Relaxed crystal structures

Cu2C3S3 (P-1), relaxed in r2SCAN+rVV10:
{"group": "P-1", "cell": {"a": 3.805, "b": 8.19, "c": 8.261, "alpha": 63.79, "beta": 84.85, "gamma": 84.32}, "sites": [["Cu", "1a", 0, 0, 0], ["Cu", "1f", 0.5, 0, 0.5], ["Cu", "2i", 0.211, 0.627, 0.4752], ["C", "2i", 0.3008, 0.5924, 0.0892], ["C", "2i", 0.3822, 0.684, 0.9037], ["C", "2i", 0.4218, 0.4099, 0.1842], ["S", "2i", 0.036, 0.7059, 0.1969], ["S", "2i", 0.239, 0.9132, 0.7843], ["S", "2i", 0.344, 0.2978, 0.4198]]}

Ti6C5 (C2/m), relaxed in r2SCAN+rVV10:
{"group": "C2/m", "cell": {"a": 5.306, "b": 9.163, "c": 5.304, "beta": 109.6}, "sites": [["Ti", "4i", 0.2374, 0, 0.7633], ["Ti", "8j", 0.2393, 0.1752, 0.2456], ["C", "2a", 0, 0, 0], ["C", "4g", 0, 0.3333, 0], ["C", "4h", 0, 0.1667, 0.5]]}
